Relaxed structures from a DFT study of Pd-Al divacancy in PdAl (P213)

They can include metastable forms and reference structures, such as a clean host or a free molecule. Learned potentials proposed many of the starting structures, and made any amorphous part.

A periodic cell (63 Al and 63 Pd atoms), relaxed in r2SCAN:
126
Lattice="9.731 9.731 0 9.731 0 9.731 9.731 -9.731 0" pbc="T T T"
Pd 10.452 -9.01 0.712
Pd 10.457 -4.15 0.721
Pd 15.321 -4.152 0.742
Pd 5.582 -4.14 0.726
Pd 5.587 0.738 0.725
Pd 10.449 0.72 0.716
Pd 15.316 0.719 0.717
Pd 10.43 5.578 0.731
Al 11.395 8.048 0.75
Al 11.417 -6.536 0.783
Al 6.548 -1.665 0.76
Al 11.412 -1.683 0.758
Al 16.27 -1.684 0.761
Al 6.556 3.233 0.82
Al 11.408 3.188 0.758
Al 16.272 3.19 0.759
Pd 9.006 -6.587 1.708
Pd 13.899 -6.563 1.711
Al 8.058 -4.107 1.673
Al 12.944 -4.139 1.715
Pd 4.144 -1.699 1.714
Pd 9.018 -1.714 1.718
Pd 13.881 -1.724 1.726
Pd 18.728 -1.735 1.717
Al 17.791 0.747 1.673
Al 3.187 0.789 1.685
Al 8.051 0.772 1.686
Al 12.922 0.754 1.677
Pd 8.996 3.16 1.723
Pd 13.878 3.154 1.712
Al 7.984 5.562 1.735
Al 12.911 5.63 1.673
Pd 16.311 -0.72 3.148
Pd 21.168 -0.73 3.14
Pd 11.454 -5.59 3.176
Al 15.363 -3.291 3.196
Al 10.516 -3.197 3.193
Pd 6.582 -0.719 3.155
Pd 11.448 -0.718 3.152
Al 5.596 1.679 3.193
Al 10.474 1.679 3.19
Al 15.36 1.676 3.187
Al 20.252 1.686 3.191
Pd 11.446 4.145 3.152
Pd 16.314 4.148 3.153
Al 10.475 6.532 3.19
Al 15.352 6.545 3.189
Pd 12.921 -8.011 4.14
Pd 8.024 -3.158 4.146
Pd 17.727 -3.171 4.133
Al 8.976 -0.76 4.106
Al 13.849 -0.773 4.109
Al 18.706 -0.752 4.107
Pd 12.883 1.712 4.141
Pd 17.761 1.72 4.143
Pd 7.981 1.761 4.141
Al 8.911 4.134 4.071
Al 13.841 4.109 4.107
Al 18.723 4.107 4.105
Pd 12.88 6.579 4.146
Al 13.833 8.983 4.107
Pd 12.926 -3.163 4.158
Pd 15.324 -8.994 5.574
Al 16.251 -6.516 5.624
Pd 15.323 -4.155 5.594
Pd 20.178 -4.153 5.581
Pd 10.459 -4.147 5.587
Al 11.422 -1.698 5.616
Al 16.264 -1.69 5.61
Al 21.132 -1.676 5.619
Pd 10.451 0.71 5.577
Pd 15.321 0.72 5.581
Pd 20.191 0.727 5.581
Al 11.405 3.189 5.617
Al 16.281 3.19 5.622
Al 21.184 3.204 5.599
Pd 15.314 5.586 5.582
Al 16.277 8.056 5.62
Al 12.943 -4.136 6.508
Al 17.773 -4.118 6.521
Al 8.059 0.752 6.532
Al 12.922 0.755 6.532
Al 17.791 0.761 6.543
Al 22.658 0.778 6.533
Al 12.919 5.625 6.545
Al 17.79 5.621 6.546
Pd 13.903 -6.557 6.575
Pd 18.739 -6.578 6.566
Pd 9.018 -1.719 6.574
Pd 13.875 -1.711 6.588
Pd 18.738 -1.721 6.571
Pd 23.607 -1.705 6.572
Pd 13.878 3.156 6.577
Pd 18.757 3.154 6.576
Pd 16.308 -5.58 8.029
Pd 21.179 -5.589 8.023
Pd 11.44 -0.723 8.008
Pd 16.303 -0.721 8.007
Pd 21.18 -0.717 8.015
Pd 26.039 -0.717 8.011
Al 10.474 1.672 8.045
Al 25.077 1.68 8.05
Pd 16.307 4.147 8.014
Pd 21.181 4.144 8.015
Al 15.345 -3.186 8.064
Al 20.219 -3.187 8.054
Al 15.354 1.682 8.054
Al 20.217 1.678 8.054
Al 15.348 6.542 8.053
Al 20.209 6.535 8.063
Pd 17.743 -8.016 9.003
Al 18.709 -5.622 8.972
Pd 12.88 -3.15 9.005
Pd 17.739 -3.153 9.003
Pd 22.618 -3.156 9.023
Al 18.701 -0.755 8.973
Al 23.572 -0.765 8.979
Al 13.831 -0.741 8.983
Pd 12.867 1.709 8.993
Pd 17.739 1.724 9.017
Pd 22.616 1.71 9.013
Al 13.843 4.107 8.99
Al 18.701 4.109 8.976
Al 23.57 4.113 8.967
Pd 17.737 6.567 9.028
Al 18.701 8.963 8.978

A periodic cell (63 Al and 63 Pd atoms), relaxed in r2SCAN:
126
Lattice="9.731 9.731 0 9.731 0 9.731 9.731 -9.731 0" pbc="T T T"
Pd 10.453 -9.001 0.719
Pd 10.46 -4.158 0.737
Pd 5.586 -4.144 0.72
Pd 15.296 -4.149 0.732
Pd 5.588 0.723 0.719
Pd 10.449 0.715 0.716
Pd 15.311 0.722 0.714
Pd 10.445 5.587 0.725
Al 11.436 -6.5 0.825
Al 6.55 -1.677 0.758
Al 11.407 -1.686 0.761
Al 16.259 -1.682 0.755
Al 6.543 3.195 0.773
Al 11.408 3.189 0.757
Al 16.267 3.193 0.75
Al 11.407 8.063 0.751
Pd 9.041 -6.586 1.732
Pd 13.871 -6.541 1.703
Al 8.07 -4.12 1.676
Pd 4.147 -1.702 1.715
Pd 9.021 -1.723 1.721
Pd 13.862 -1.735 1.725
Pd 18.738 -1.716 1.711
Al 12.921 0.75 1.677
Al 3.195 0.798 1.692
Al 8.054 0.755 1.674
Al 17.784 0.755 1.669
Pd 9.017 3.152 1.708
Pd 13.874 3.154 1.711
Al 8.035 5.62 1.678
Al 12.919 5.628 1.675
Al 12.874 -4.183 1.757
Pd 16.308 -0.722 3.145
Pd 21.177 -0.737 3.144
Pd 16.305 4.144 3.148
Pd 16.303 -5.569 3.165
Al 10.539 -3.245 3.175
Al 15.319 -3.224 3.207
Pd 6.58 -0.709 3.152
Pd 11.439 -0.712 3.152
Al 5.591 1.713 3.196
Al 10.486 1.677 3.189
Al 15.357 1.675 3.185
Al 20.256 1.679 3.189
Pd 11.442 4.146 3.153
Al 10.482 6.536 3.19
Al 15.362 6.547 3.185
Pd 8.033 -3.16 4.141
Pd 17.741 -3.15 4.141
Al 8.976 -0.759 4.108
Al 13.84 -0.764 4.111
Al 18.71 -0.755 4.104
Pd 8.011 1.718 4.138
Pd 12.886 1.714 4.145
Pd 17.763 1.721 4.138
Al 8.96 4.112 4.109
Al 13.837 4.11 4.11
Al 18.709 4.106 4.099
Pd 12.887 6.577 4.147
Al 13.847 8.976 4.102
Pd 12.893 -8.024 4.154
Pd 12.89 -3.147 4.154
Pd 15.315 -9.009 5.577
Al 16.244 -6.521 5.594
Pd 10.46 -4.174 5.551
Pd 15.299 -4.154 5.573
Pd 20.18 -4.147 5.584
Al 11.405 -1.701 5.619
Al 16.257 -1.687 5.612
Al 21.137 -1.675 5.621
Pd 10.455 0.713 5.584
Pd 15.322 0.724 5.583
Pd 20.193 0.735 5.573
Al 11.405 3.187 5.626
Al 16.276 3.189 5.623
Al 21.186 3.218 5.599
Pd 15.318 5.586 5.583
Al 16.283 8.053 5.62
Al 12.932 -4.128 6.51
Al 17.774 -4.116 6.53
Al 8.053 0.757 6.537
Al 12.921 0.756 6.537
Al 17.794 0.761 6.541
Al 22.661 0.777 6.543
Al 12.92 5.625 6.55
Al 17.789 5.622 6.544
Pd 13.89 -6.558 6.569
Pd 18.737 -6.58 6.578
Pd 9.013 -1.72 6.58
Pd 13.873 -1.71 6.581
Pd 18.735 -1.72 6.569
Pd 23.609 -1.709 6.572
Pd 13.879 3.154 6.58
Pd 18.763 3.158 6.568
Pd 16.309 -5.587 8.01
Pd 21.173 -5.584 8.022
Al 15.343 -3.198 8.043
Pd 11.443 -0.72 8.013
Pd 16.31 -0.725 8.005
Pd 21.18 -0.715 8.01
Pd 26.038 -0.715 8.013
Al 25.075 1.68 8.036
Pd 16.305 4.148 8.02
Pd 21.178 4.146 8.019
Al 20.217 -3.187 8.053
Al 10.482 1.682 8.057
Al 15.352 1.675 8.057
Al 20.221 1.679 8.054
Al 15.343 6.545 8.063
Al 20.218 6.541 8.057
Pd 17.738 -8.014 9.01
Al 18.708 -5.627 8.987
Pd 17.741 -3.157 9.003
Pd 22.606 -3.16 9.03
Pd 12.878 -3.149 9.006
Al 18.704 -0.764 8.973
Al 23.568 -0.768 8.982
Al 13.837 -0.748 8.98
Pd 12.872 1.716 9.003
Pd 17.749 1.718 9.009
Pd 22.613 1.712 9.018
Al 13.828 4.114 8.985
Al 18.704 4.113 8.968
Al 23.574 4.113 8.959
Pd 17.741 6.579 9.013
Al 18.701 8.98 8.976

A periodic cell (63 Al and 63 Pd atoms), relaxed in r2SCAN:
126
Lattice="9.731 9.731 0 9.731 0 9.731 9.731 -9.731 0" pbc="T T T"
Pd 10.454 -9.011 0.708
Pd 15.322 -4.154 0.748
Pd 5.578 -4.136 0.716
Pd 10.458 -4.146 0.717
Pd 5.587 0.731 0.718
Pd 10.455 0.73 0.709
Pd 15.32 0.721 0.712
Al 11.418 3.198 0.748
Pd 10.435 5.585 0.726
Al 11.404 8.045 0.742
Al 11.409 -6.539 0.751
Al 6.547 -1.667 0.754
Al 11.414 -1.676 0.757
Al 16.28 -1.682 0.764
Al 6.562 3.228 0.816
Al 16.277 3.194 0.758
Pd 9.016 -6.574 1.71
Pd 13.91 -6.575 1.749
Al 8.057 -4.106 1.669
Al 12.937 -4.119 1.687
Pd 4.149 -1.706 1.716
Pd 9.021 -1.714 1.717
Pd 13.893 -1.716 1.709
Pd 18.742 -1.727 1.712
Al 3.188 0.764 1.671
Al 8.056 0.774 1.683
Al 12.928 0.751 1.676
Al 17.791 0.755 1.67
Pd 9.007 3.162 1.717
Pd 13.885 3.154 1.708
Al 7.995 5.569 1.74
Al 12.912 5.623 1.662
Pd 21.176 -0.723 3.144
Pd 11.438 -5.59 3.153
Al 15.385 -3.252 3.198
Al 10.506 -3.194 3.202
Pd 6.588 -0.724 3.152
Pd 11.457 -0.725 3.155
Pd 16.313 -0.717 3.152
Al 5.635 1.674 3.189
Al 10.476 1.674 3.192
Al 15.358 1.675 3.183
Al 20.223 1.674 3.183
Pd 11.449 4.142 3.151
Pd 16.316 4.15 3.154
Al 10.484 6.533 3.184
Al 15.352 6.541 3.186
Pd 12.894 -8.009 4.145
Pd 8.018 -3.152 4.141
Pd 12.903 -3.184 4.134
Pd 17.751 -3.157 4.138
Al 8.985 -0.759 4.105
Al 13.847 -0.79 4.118
Al 18.703 -0.747 4.108
Pd 12.886 1.703 4.144
Pd 17.756 1.724 4.145
Al 8.922 4.132 4.064
Al 13.842 4.104 4.107
Al 18.716 4.117 4.113
Pd 12.882 6.579 4.143
Al 13.841 8.973 4.108
Al 13.809 -5.603 4.151
Pd 7.995 1.753 4.15
Pd 15.328 -9.014 5.576
Al 16.254 -6.527 5.634
Pd 10.455 -4.163 5.598
Pd 15.313 -4.168 5.583
Pd 20.177 -4.152 5.579
Al 11.442 -1.726 5.636
Al 16.242 -1.7 5.623
Al 21.129 -1.678 5.618
Pd 10.456 0.701 5.58
Pd 15.323 0.727 5.577
Pd 20.187 0.727 5.581
Al 11.404 3.184 5.611
Al 16.276 3.193 5.625
Al 21.16 3.215 5.644
Pd 15.319 5.587 5.583
Al 16.278 8.05 5.623
Al 17.763 -4.107 6.526
Al 12.922 0.748 6.536
Al 8.066 0.754 6.537
Al 17.784 0.756 6.538
Al 22.654 0.768 6.541
Al 12.921 5.623 6.539
Al 17.799 5.622 6.549
Pd 13.869 -6.576 6.593
Pd 18.737 -6.569 6.561
Pd 9.022 -1.72 6.572
Pd 13.852 -1.708 6.585
Pd 18.734 -1.713 6.573
Pd 23.607 -1.71 6.573
Pd 13.875 3.155 6.581
Pd 18.746 3.154 6.579
Pd 16.297 -5.577 8.025
Pd 21.175 -5.585 8.009
Al 15.318 -3.193 8.038
Al 20.211 -3.189 8.05
Pd 11.442 -0.723 8.014
Pd 16.305 -0.717 8.014
Pd 21.173 -0.719 8.014
Pd 26.042 -0.717 8.014
Al 10.481 1.675 8.039
Pd 16.308 4.15 8.019
Pd 21.178 4.154 8.013
Al 20.237 6.52 8.039
Al 15.357 1.685 8.057
Al 20.227 1.687 8.052
Al 25.082 1.686 8.051
Al 15.352 6.541 8.058
Al 23.547 4.138 8.947
Pd 17.748 -8.009 9.002
Al 18.704 -5.614 8.965
Pd 12.865 -3.163 9.008
Pd 22.617 -3.154 9.011
Pd 17.736 -3.149 9.003
Al 13.832 -0.763 8.975
Al 18.702 -0.754 8.979
Al 23.572 -0.76 8.973
Pd 12.879 1.714 9.008
Pd 17.75 1.731 9.012
Pd 22.623 1.716 9.008
Al 13.844 4.106 8.992
Al 18.707 4.119 8.975
Pd 17.747 6.574 9.027
Al 18.705 8.968 8.976

A periodic cell (63 Al and 63 Pd atoms), relaxed in r2SCAN:
126
Lattice="9.731 9.731 0 9.731 0 9.731 9.731 -9.731 0" pbc="T T T"
Pd 10.459 -8.993 0.725
Pd 10.469 -4.159 0.735
Pd 5.59 -4.147 0.716
Pd 15.323 -4.137 0.727
Pd 5.603 0.715 0.7
Pd 10.448 0.716 0.721
Pd 15.317 0.721 0.713
Al 16.27 3.192 0.75
Pd 10.444 5.582 0.725
Al 11.437 -6.499 0.804
Al 6.55 -1.671 0.755
Al 11.412 -1.685 0.766
Al 16.264 -1.691 0.758
Al 11.395 3.187 0.756
Al 11.405 8.062 0.756
Pd 9.049 -6.582 1.732
Pd 13.864 -6.563 1.687
Al 12.893 -4.163 1.723
Al 8.076 -4.121 1.678
Pd 4.145 -1.717 1.714
Pd 9.02 -1.717 1.722
Pd 13.868 -1.715 1.726
Pd 18.739 -1.722 1.712
Al 3.208 0.776 1.681
Al 8.031 0.781 1.655
Al 12.919 0.756 1.671
Al 17.785 0.754 1.672
Pd 9.008 3.134 1.695
Pd 13.874 3.154 1.707
Al 8.022 5.583 1.659
Al 12.919 5.622 1.673
Pd 6.581 -0.718 3.146
Pd 16.307 -0.726 3.147
Pd 16.303 4.141 3.146
Pd 16.305 -5.615 3.152
Al 10.533 -3.245 3.168
Al 15.348 -3.223 3.176
Pd 11.441 -0.712 3.153
Pd 21.185 -0.722 3.151
Al 5.619 1.695 3.155
Al 10.474 1.68 3.184
Al 15.349 1.67 3.185
Al 20.23 1.668 3.194
Pd 11.447 4.148 3.154
Al 10.482 6.54 3.186
Al 15.362 6.543 3.183
Al 13.8 -5.607 4.041
Pd 12.868 -7.989 4.146
Pd 8.03 -3.161 4.144
Pd 12.874 -3.169 4.139
Pd 17.741 -3.155 4.138
Al 8.98 -0.761 4.109
Al 13.834 -0.754 4.115
Al 18.709 -0.762 4.106
Pd 8.013 1.709 4.135
Pd 12.879 1.72 4.141
Pd 17.752 1.716 4.138
Al 8.964 4.104 4.089
Al 13.838 4.111 4.109
Al 18.699 4.105 4.098
Pd 12.884 6.579 4.147
Al 13.847 8.971 4.106
Pd 15.315 -9.014 5.571
Al 16.266 -6.539 5.6
Pd 10.444 -4.166 5.554
Pd 15.304 -4.146 5.586
Pd 20.175 -4.148 5.577
Al 11.403 -1.684 5.622
Al 16.264 -1.681 5.616
Al 21.138 -1.674 5.627
Pd 10.448 0.723 5.584
Pd 15.314 0.726 5.588
Pd 20.176 0.727 5.588
Al 11.405 3.192 5.626
Al 16.274 3.19 5.632
Al 21.14 3.204 5.618
Pd 15.318 5.59 5.577
Al 16.284 8.054 5.622
Al 12.906 -4.109 6.526
Al 17.783 -4.105 6.537
Al 8.053 0.757 6.538
Al 12.918 0.765 6.542
Al 17.779 0.77 6.548
Al 22.658 0.751 6.538
Al 12.921 5.626 6.548
Pd 13.876 -6.571 6.553
Pd 18.736 -6.574 6.577
Pd 9.012 -1.716 6.588
Pd 13.876 -1.706 6.581
Pd 18.737 -1.703 6.585
Pd 23.616 -1.717 6.583
Pd 13.884 3.161 6.585
Pd 18.749 3.162 6.575
Al 17.783 5.623 6.555
Pd 16.31 -5.586 8.009
Pd 21.185 -5.582 8.018
Al 20.22 -3.192 8.047
Pd 11.446 -0.705 8.023
Pd 16.308 -0.717 8.014
Pd 21.17 -0.709 8.021
Pd 26.042 -0.718 8.018
Al 25.079 1.675 8.038
Pd 16.327 4.135 8.02
Pd 21.168 4.155 8.022
Al 15.353 -3.187 8.052
Al 10.489 1.689 8.056
Al 15.372 1.703 8.085
Al 20.209 1.685 8.066
Al 15.354 6.527 8.068
Al 20.222 6.549 8.06
Pd 17.743 -8.013 9.013
Al 18.712 -5.622 8.983
Pd 17.755 -3.154 9.012
Pd 22.613 -3.157 9.026
Pd 12.885 -3.144 9.009
Al 18.696 -0.752 8.984
Al 23.569 -0.763 8.981
Al 13.843 -0.738 8.98
Pd 12.887 1.726 9.016
Pd 17.742 1.72 9.016
Pd 22.616 1.719 9.005
Al 13.871 4.108 8.998
Al 18.677 4.091 8.998
Al 23.57 4.116 8.959
Pd 17.753 6.577 9.012
Al 18.706 8.984 8.983

A periodic cell (63 Al and 63 Pd atoms), relaxed in r2SCAN:
126
Lattice="9.731 9.731 0 9.731 0 9.731 9.731 -9.731 0" pbc="T T T"
Pd 10.451 -9.009 0.719
Pd 5.576 -4.144 0.72
Pd 10.453 -4.147 0.729
Pd 15.315 -4.142 0.729
Pd 5.585 0.729 0.738
Pd 10.441 0.722 0.722
Pd 15.311 0.725 0.71
Al 16.267 3.193 0.748
Pd 10.441 5.58 0.717
Al 11.421 -6.537 0.792
Al 6.538 -1.675 0.76
Al 11.403 -1.678 0.758
Al 16.267 -1.674 0.753
Al 6.544 3.193 0.789
Al 11.405 3.192 0.752
Al 11.403 8.056 0.753
Pd 9.002 -6.586 1.714
Pd 13.882 -6.552 1.722
Al 8.05 -4.112 1.671
Al 12.937 -4.132 1.72
Pd 4.144 -1.71 1.719
Pd 9.006 -1.714 1.722
Pd 13.868 -1.713 1.718
Pd 18.734 -1.72 1.711
Al 3.196 0.788 1.696
Al 8.052 0.767 1.673
Al 12.92 0.756 1.676
Al 17.786 0.752 1.673
Pd 9.016 3.131 1.741
Pd 13.871 3.154 1.713
Al 8.043 5.606 1.681
Al 12.906 5.622 1.675
Pd 16.308 -0.719 3.148
Pd 21.174 -0.729 3.148
Pd 11.445 -5.583 3.186
Pd 16.314 -5.582 3.178
Al 10.503 -3.197 3.196
Al 15.33 -3.212 3.207
Pd 6.594 -0.674 3.15
Pd 11.433 -0.708 3.156
Al 5.648 1.737 3.24
Al 10.491 1.676 3.2
Al 15.36 1.677 3.186
Al 20.252 1.689 3.194
Pd 11.427 4.14 3.158
Pd 16.305 4.145 3.153
Al 10.476 6.535 3.192
Al 15.346 6.544 3.191
Pd 12.913 -8.022 4.146
Pd 8.012 -3.164 4.141
Pd 17.744 -3.151 4.14
Al 8.957 -0.763 4.107
Al 13.841 -0.768 4.114
Al 18.708 -0.755 4.105
Pd 17.759 1.716 4.144
Al 8.92 4.053 4.131
Al 13.83 4.108 4.112
Al 18.717 4.105 4.108
Pd 12.875 6.577 4.147
Al 13.849 8.985 4.106
Pd 12.899 -3.15 4.168
Pd 12.891 1.708 4.15
Al 16.311 -6.581 5.548
Pd 15.336 -9 5.573
Pd 15.317 -4.175 5.568
Pd 20.174 -4.155 5.583
Pd 10.456 -4.145 5.589
Al 11.412 -1.687 5.621
Al 16.259 -1.695 5.615
Al 21.132 -1.679 5.623
Pd 10.423 0.711 5.563
Pd 15.321 0.719 5.585
Pd 20.183 0.722 5.583
Al 11.393 3.176 5.626
Al 16.277 3.189 5.623
Al 21.184 3.202 5.602
Pd 15.311 5.586 5.582
Al 16.275 8.07 5.607
Al 12.949 -4.139 6.515
Al 17.773 -4.127 6.522
Al 8.035 0.795 6.481
Al 12.927 0.757 6.545
Al 17.788 0.757 6.542
Al 22.655 0.77 6.533
Al 12.914 5.619 6.547
Al 17.783 5.626 6.542
Pd 13.917 -6.568 6.564
Pd 18.735 -6.593 6.564
Pd 9.008 -1.706 6.57
Pd 13.874 -1.717 6.583
Pd 18.732 -1.729 6.575
Pd 23.606 -1.711 6.575
Pd 13.875 3.151 6.582
Pd 18.755 3.154 6.572
Pd 16.317 -5.597 8.001
Pd 21.175 -5.589 8.029
Al 15.345 -3.211 8.037
Pd 11.449 -0.723 8.01
Pd 16.303 -0.726 8.009
Pd 21.174 -0.719 8.016
Pd 26.042 -0.712 8.007
Al 10.482 1.671 8.046
Al 25.086 1.681 8.032
Pd 16.307 4.147 8.021
Pd 21.182 4.144 8.01
Al 20.217 -3.193 8.057
Al 15.352 1.677 8.064
Al 20.219 1.678 8.051
Al 15.349 6.546 8.053
Al 20.217 6.546 8.05
Pd 17.744 -8.018 9.008
Al 18.711 -5.63 8.982
Pd 12.878 -3.152 9.009
Pd 17.733 -3.16 9.004
Pd 22.612 -3.157 9.025
Al 13.842 -0.755 8.988
Al 18.7 -0.761 8.969
Al 23.571 -0.76 8.968
Pd 12.877 1.71 9.011
Pd 17.747 1.721 9.008
Pd 22.613 1.712 9.013
Al 13.841 4.105 8.993
Al 18.702 4.113 8.966
Al 23.58 4.109 8.952
Pd 17.743 6.581 9.011
Al 18.702 8.98 8.967

A periodic cell (63 Al and 63 Pd atoms), relaxed in r2SCAN:
126
Lattice="9.731 9.731 0 9.731 0 9.731 9.731 -9.731 0" pbc="T T T"
Pd 10.461 -9.006 0.717
Pd 10.463 -4.161 0.724
Pd 5.586 -4.146 0.715
Pd 5.583 0.739 0.732
Pd 10.448 0.722 0.718
Pd 15.321 0.727 0.705
Al 16.271 3.192 0.746
Pd 10.441 5.579 0.73
Al 11.395 -6.543 0.779
Pd 15.3 -4.186 0.752
Al 6.547 -1.676 0.754
Al 11.412 -1.679 0.761
Al 16.272 -1.68 0.768
Al 11.416 3.189 0.754
Al 11.407 8.053 0.754
Al 6.472 3.22 0.97
Pd 8.994 -6.582 1.71
Al 8.056 -4.109 1.672
Al 12.935 -4.118 1.718
Pd 4.15 -1.704 1.714
Pd 9.015 -1.72 1.72
Pd 13.888 -1.712 1.72
Pd 18.74 -1.729 1.719
Al 17.793 0.747 1.674
Al 3.221 0.829 1.691
Al 8.046 0.773 1.69
Al 12.924 0.757 1.67
Pd 9.004 3.157 1.721
Pd 13.885 3.153 1.703
Al 8.004 5.561 1.739
Al 12.921 5.629 1.67
Pd 16.31 -0.725 3.15
Pd 21.18 -0.716 3.143
Pd 11.458 4.145 3.149
Pd 14.437 -5.688 3.175
Pd 11.45 -5.597 3.16
Al 15.38 -3.277 3.194
Al 10.508 -3.2 3.198
Pd 6.581 -0.72 3.155
Pd 11.45 -0.72 3.15
Al 5.567 1.677 3.153
Al 10.477 1.677 3.188
Al 15.359 1.673 3.186
Al 20.247 1.688 3.19
Pd 16.313 4.145 3.156
Al 10.492 6.538 3.188
Al 15.354 6.541 3.191
Pd 12.918 -7.995 4.126
Pd 17.755 -3.155 4.135
Al 8.977 -0.766 4.107
Al 13.851 -0.778 4.112
Al 18.713 -0.74 4.109
Pd 7.992 1.74 4.136
Pd 12.886 1.708 4.136
Pd 17.756 1.72 4.148
Al 8.941 4.133 4.061
Al 13.847 4.109 4.102
Al 18.715 4.103 4.113
Pd 12.885 6.583 4.147
Al 13.837 8.983 4.105
Pd 8.022 -3.164 4.153
Pd 12.912 -3.169 4.157
Al 16.193 -6.493 5.497
Pd 15.324 -9.005 5.565
Pd 10.442 -4.148 5.594
Pd 15.313 -4.145 5.578
Pd 20.184 -4.149 5.586
Al 11.421 -1.704 5.616
Al 16.271 -1.689 5.615
Al 21.134 -1.67 5.621
Pd 10.457 0.703 5.577
Pd 15.318 0.722 5.589
Pd 20.192 0.734 5.588
Al 11.398 3.186 5.612
Al 16.277 3.188 5.639
Al 21.162 3.208 5.596
Pd 15.316 5.582 5.594
Al 16.277 8.053 5.623
Pd 13.89 -6.551 6.531
Pd 18.719 -6.578 6.541
Al 12.931 -4.124 6.517
Al 17.768 -4.115 6.51
Al 8.052 0.757 6.526
Al 12.923 0.751 6.533
Al 22.654 0.772 6.535
Al 12.918 5.625 6.542
Pd 9.017 -1.717 6.58
Pd 13.877 -1.71 6.588
Pd 18.743 -1.71 6.579
Pd 23.608 -1.709 6.578
Al 17.784 0.767 6.557
Pd 13.87 3.149 6.568
Pd 18.744 3.158 6.592
Al 17.777 5.621 6.569
Pd 16.306 -5.593 7.996
Pd 21.18 -5.596 8.021
Al 15.356 -3.192 8.046
Pd 11.441 -0.718 8.009
Pd 16.307 -0.719 8.014
Pd 21.175 -0.716 8.024
Pd 26.046 -0.719 8.016
Al 10.471 1.672 8.033
Al 25.085 1.689 8.021
Pd 21.178 4.145 8.013
Al 20.221 -3.188 8.055
Al 15.337 1.687 8.081
Al 20.205 1.681 8.065
Pd 16.297 4.136 8.051
Al 15.351 6.542 8.07
Al 20.209 6.538 8.069
Al 23.577 4.113 8.945
Pd 17.749 -8.017 9
Al 18.698 -5.622 8.958
Pd 17.747 -3.159 9
Pd 22.623 -3.166 9.034
Pd 12.887 -3.146 9.005
Al 23.574 -0.763 8.976
Al 13.834 -0.733 8.981
Al 18.692 -0.747 8.983
Pd 12.864 1.732 9.03
Pd 17.717 1.736 9.043
Pd 22.622 1.715 9
Al 13.843 4.097 8.966
Al 18.693 4.107 8.995
Pd 17.737 6.568 9.044
Al 18.707 8.969 8.983
